Relaxed structures from a DFT study of SiCl3N(CH3)2 adsorbed on Si-terminated ZrSi2(021) (axes c < a < b)

They can include metastable forms and reference structures, such as a clean host or a free molecule. Learned potentials proposed many of the starting structures, and made any amorphous part.

A slab (C2Cl3H6NSi37Zr18), relaxed in rev-vdW-DF2 with the first 30 atoms held:
67
Lattice="9.9472 0 0 -3.7619 9.2084 0 0 0 27.5" pbc="T T F"
Si 2.498 0.55 6
Si 4.559 3.619 6
Si 6.621 6.689 6
Si 7.399 1.712 6.352
Si -0.487 4.781 6.352
Si 1.575 7.851 6.352
Zr 9.669 0.187 7.045
Zr 1.783 3.256 7.045
Zr 3.845 6.326 7.045
Zr 4.782 1.242 7.301
Zr 6.844 4.311 7.301
Zr -1.041 7.381 7.301
Si -0.833 2.787 7.993
Si 1.229 5.856 7.993
Si 3.291 8.926 7.993
Si 2.007 0.879 8.345
Si 4.068 3.949 8.345
Si 6.13 7.018 8.345
Si 5.917 2.707 9.291
Si -1.969 5.777 9.291
Si 0.093 8.846 9.291
Si 8.756 0.8 9.642
Si 0.871 3.869 9.642
Si 2.932 6.939 9.642
Zr 3.141 2.345 10.335
Zr 5.202 5.414 10.335
Zr -2.683 8.484 10.335
Zr 6.14 0.33 10.591
Zr 8.202 3.4 10.591
Zr 0.316 6.469 10.591
Si 0.512 1.881 11.285
Si 2.577 4.951 11.28
Si 4.638 8.023 11.285
Si 5.4 3.054 11.662
Si -2.488 6.124 11.663
Si -0.425 9.196 11.663
Si 7.232 1.824 12.579
Si -0.657 4.894 12.595
Si 1.407 7.966 12.595
Si 2.262 2.933 13.006
Si 4.326 6.006 13.007
Si -3.562 9.074 13.014
Zr 4.566 1.39 13.639
Zr 6.626 4.456 13.638
Zr -1.261 7.529 13.634
Zr -0.4 2.489 13.888
Zr 1.672 5.559 13.87
Zr 3.731 8.639 13.888
Si 1.829 1.005 14.526
Si 3.878 4.077 14.534
Si 5.946 7.136 14.527
Si 7.023 1.965 14.94
Si -0.857 5.043 14.93
Si 1.193 8.095 14.931
H 4.523 2.208 17.08
H 5.866 4.199 17.076
H 5.196 0.654 17.64
H 7.558 4.161 17.637
Cl -0.317 2.236 17.722
N 6.547 2.293 17.653
Cl 3.999 8.666 17.727
C 5.194 1.737 17.818
C 6.553 3.756 17.816
Si 7.863 1.407 18.332
H 4.796 1.939 18.83
H 6.216 4.05 18.826
Cl 7.826 1.437 20.389

A slab (C2Cl3H6NSi37Zr18), relaxed in rev-vdW-DF2 with the first 30 atoms held:
67
Lattice="9.9472 0 0 -3.7619 9.2084 0 0 0 27.5" pbc="T T F"
Si 2.498 0.55 6
Si 4.559 3.619 6
Si 6.621 6.689 6
Si 7.399 1.712 6.352
Si -0.487 4.781 6.352
Si 1.575 7.851 6.352
Zr 9.669 0.187 7.045
Zr 1.783 3.256 7.045
Zr 3.845 6.326 7.045
Zr 4.782 1.242 7.301
Zr 6.844 4.311 7.301
Zr -1.041 7.381 7.301
Si -0.833 2.787 7.993
Si 1.229 5.856 7.993
Si 3.291 8.926 7.993
Si 2.007 0.879 8.345
Si 4.068 3.949 8.345
Si 6.13 7.018 8.345
Si 5.917 2.707 9.291
Si -1.969 5.777 9.291
Si 0.093 8.846 9.291
Si 8.756 0.8 9.642
Si 0.871 3.869 9.642
Si 2.932 6.939 9.642
Zr 3.141 2.345 10.335
Zr 5.202 5.414 10.335
Zr -2.683 8.484 10.335
Zr 6.14 0.33 10.591
Zr 8.202 3.4 10.591
Zr 0.316 6.469 10.591
Si 0.514 1.881 11.276
Si 2.577 4.95 11.278
Si 4.638 8.021 11.276
Si 5.394 3.058 11.671
Si -2.493 6.125 11.669
Si -0.428 9.2 11.669
Si 7.223 1.83 12.582
Si -0.662 4.899 12.595
Si 1.4 7.968 12.595
Si 2.261 2.929 13.006
Si 4.329 6.007 13.006
Si -3.562 9.074 13
Zr -1.263 7.53 13.644
Zr 4.569 1.392 13.658
Zr 6.624 4.452 13.658
Zr -0.398 2.49 13.862
Zr 1.673 5.558 13.867
Zr 3.73 8.635 13.862
Si 1.806 1.002 14.534
Si 3.874 4.079 14.525
Si 5.941 7.157 14.535
Si 7.05 1.946 14.942
Si -0.853 5.035 14.933
Si 1.202 8.093 14.932
H 4.218 9.067 17.149
H -0.621 1.866 17.155
Cl 4.238 1.801 17.697
Cl 6.105 4.587 17.705
N 7.315 1.758 17.764
H -1.289 3.402 17.77
H 2.543 9.099 17.763
C 7.313 0.297 17.913
C 8.665 2.315 17.918
Si 5.975 2.654 18.362
H 9.083 2.086 18.915
H 3.921 9.202 18.909
Cl 5.909 2.691 20.418

A slab (C2Cl3H6NSi37Zr18), relaxed in rev-vdW-DF2 with the first 30 atoms held:
67
Lattice="9.9472 0 0 -3.7619 9.2084 0 0 0 27.5" pbc="T T F"
Si 2.498 0.55 6
Si 4.559 3.619 6
Si 6.621 6.689 6
Si 7.399 1.712 6.352
Si -0.487 4.781 6.352
Si 1.575 7.851 6.352
Zr 9.669 0.187 7.045
Zr 1.783 3.256 7.045
Zr 3.845 6.326 7.045
Zr 4.782 1.242 7.301
Zr 6.844 4.311 7.301
Zr -1.041 7.381 7.301
Si -0.833 2.787 7.993
Si 1.229 5.856 7.993
Si 3.291 8.926 7.993
Si 2.007 0.879 8.345
Si 4.068 3.949 8.345
Si 6.13 7.018 8.345
Si 5.917 2.707 9.291
Si -1.969 5.777 9.291
Si 0.093 8.846 9.291
Si 8.756 0.8 9.642
Si 0.871 3.869 9.642
Si 2.932 6.939 9.642
Zr 3.141 2.345 10.335
Zr 5.202 5.414 10.335
Zr -2.683 8.484 10.335
Zr 6.14 0.33 10.591
Zr 8.202 3.4 10.591
Zr 0.316 6.469 10.591
Si 0.512 1.881 11.285
Si 2.577 4.95 11.28
Si 4.638 8.023 11.285
Si 5.4 3.054 11.662
Si -2.488 6.124 11.663
Si -0.425 9.196 11.663
Si 7.232 1.824 12.58
Si -0.657 4.894 12.595
Si 1.407 7.966 12.595
Si 2.261 2.933 13.007
Si 4.326 6.006 13.007
Si -3.562 9.074 13.014
Zr 4.566 1.39 13.639
Zr 6.625 4.456 13.639
Zr -1.261 7.529 13.634
Zr -0.401 2.488 13.888
Zr 1.672 5.559 13.87
Zr 3.73 8.639 13.888
Si 1.828 1.006 14.527
Si 3.878 4.077 14.534
Si 5.946 7.136 14.527
Si 7.022 1.965 14.94
Si -0.857 5.043 14.931
Si 1.193 8.095 14.931
H 4.516 2.207 17.08
H 5.856 4.198 17.079
H 5.188 0.653 17.641
H 7.547 4.162 17.642
Cl -0.326 2.237 17.735
N 6.538 2.292 17.658
Cl 3.992 8.666 17.731
C 5.185 1.736 17.82
C 6.543 3.755 17.82
Si 7.853 1.407 18.34
H 4.785 1.937 18.83
H 6.205 4.05 18.83
Cl 7.811 1.432 20.397

A slab (C2Cl3H6NSi37Zr18), relaxed in rev-vdW-DF2 with the first 30 atoms held:
67
Lattice="9.9472 0 0 -3.7619 9.2084 0 0 0 27.5" pbc="T T F"
Si 2.498 0.55 6
Si 4.559 3.619 6
Si 6.621 6.689 6
Si 7.399 1.712 6.352
Si -0.487 4.781 6.352
Si 1.575 7.851 6.352
Zr 9.669 0.187 7.045
Zr 1.783 3.256 7.045
Zr 3.845 6.326 7.045
Zr 4.782 1.242 7.301
Zr 6.844 4.311 7.301
Zr -1.041 7.381 7.301
Si -0.833 2.787 7.993
Si 1.229 5.856 7.993
Si 3.291 8.926 7.993
Si 2.007 0.879 8.345
Si 4.068 3.949 8.345
Si 6.13 7.018 8.345
Si 5.917 2.707 9.291
Si -1.969 5.777 9.291
Si 0.093 8.846 9.291
Si 8.756 0.8 9.642
Si 0.871 3.869 9.642
Si 2.932 6.939 9.642
Zr 3.141 2.345 10.335
Zr 5.202 5.414 10.335
Zr -2.683 8.484 10.335
Zr 6.14 0.33 10.591
Zr 8.202 3.4 10.591
Zr 0.316 6.469 10.591
Si 0.516 1.884 11.279
Si 2.576 4.949 11.28
Si 4.638 8.02 11.276
Si 5.388 3.057 11.67
Si -2.492 6.129 11.664
Si -0.431 9.202 11.67
Si 7.22 1.832 12.592
Si -0.666 4.902 12.597
Si 1.396 7.97 12.595
Si 2.258 2.933 13.015
Si 4.318 6.015 12.991
Si -3.57 9.078 12.99
Zr 6.617 4.463 13.642
Zr -1.267 7.534 13.644
Zr 4.559 1.391 13.661
Zr -0.395 2.492 13.866
Zr 1.668 5.559 13.864
Zr 3.727 8.633 13.865
Si 1.797 0.988 14.525
Si 3.89 4.099 14.521
Si 5.94 7.151 14.515
Si 7.033 1.962 14.93
Si -0.863 5.035 14.935
Si 1.202 8.09 14.933
H 6.296 5.049 17.036
H 4.337 6.505 17.081
Cl 4.224 1.495 17.573
Cl 1.538 3.487 17.823
H 6.233 3.453 17.828
H 2.821 5.94 17.826
C 5.882 4.491 17.896
N 4.423 4.553 17.857
C 3.915 5.924 17.919
Si 3.489 3.236 18.389
H 6.284 4.942 18.822
H 4.201 6.42 18.865
Cl 3.51 2.967 20.433

A slab (C2Cl3H6NSi37Zr18), relaxed in rev-vdW-DF2 with the first 30 atoms held:
67
Lattice="9.9472 0 0 -3.7619 9.2084 0 0 0 27.5" pbc="T T F"
Si 2.498 0.55 6
Si 4.559 3.619 6
Si 6.621 6.689 6
Si 7.399 1.712 6.352
Si -0.487 4.781 6.352
Si 1.575 7.851 6.352
Zr 9.669 0.187 7.045
Zr 1.783 3.256 7.045
Zr 3.845 6.326 7.045
Zr 4.782 1.242 7.301
Zr 6.844 4.311 7.301
Zr -1.041 7.381 7.301
Si -0.833 2.787 7.993
Si 1.229 5.856 7.993
Si 3.291 8.926 7.993
Si 2.007 0.879 8.345
Si 4.068 3.949 8.345
Si 6.13 7.018 8.345
Si 5.917 2.707 9.291
Si -1.969 5.777 9.291
Si 0.093 8.846 9.291
Si 8.756 0.8 9.642
Si 0.871 3.869 9.642
Si 2.932 6.939 9.642
Zr 3.141 2.345 10.335
Zr 5.202 5.414 10.335
Zr -2.683 8.484 10.335
Zr 6.14 0.33 10.591
Zr 8.202 3.4 10.591
Zr 0.316 6.469 10.591
Si 0.514 1.881 11.276
Si 2.578 4.953 11.279
Si 4.638 8.018 11.28
Si 5.392 3.063 11.67
Si -2.497 6.127 11.67
Si -0.431 9.198 11.664
Si 7.22 1.831 12.595
Si -0.665 4.902 12.593
Si 1.395 7.971 12.597
Si 2.254 2.938 12.99
Si 4.319 6.002 13.014
Si -3.567 9.084 12.992
Zr 4.556 1.395 13.644
Zr -1.269 7.532 13.642
Zr 6.621 4.461 13.662
Zr -0.397 2.495 13.865
Zr 1.667 5.562 13.866
Zr 3.729 8.629 13.864
Si 1.815 1.012 14.516
Si 3.859 4.058 14.524
Si 5.95 7.168 14.521
Si 7.026 1.952 14.933
Si -0.852 5.032 14.93
Si 1.199 8.104 14.935
H -1.639 8.179 17.039
H 0.128 0.373 17.07
Cl 6.321 4.573 17.571
Cl 3.588 6.497 17.832
H -1.663 6.582 17.833
H 4.809 8.98 17.812
C -2.041 7.611 17.899
N 6.446 7.636 17.855
C 5.902 8.993 17.909
Si 5.547 6.296 18.391
H -1.654 8.074 18.826
H -0.014 0.292 18.854
Cl 5.584 6.026 20.434
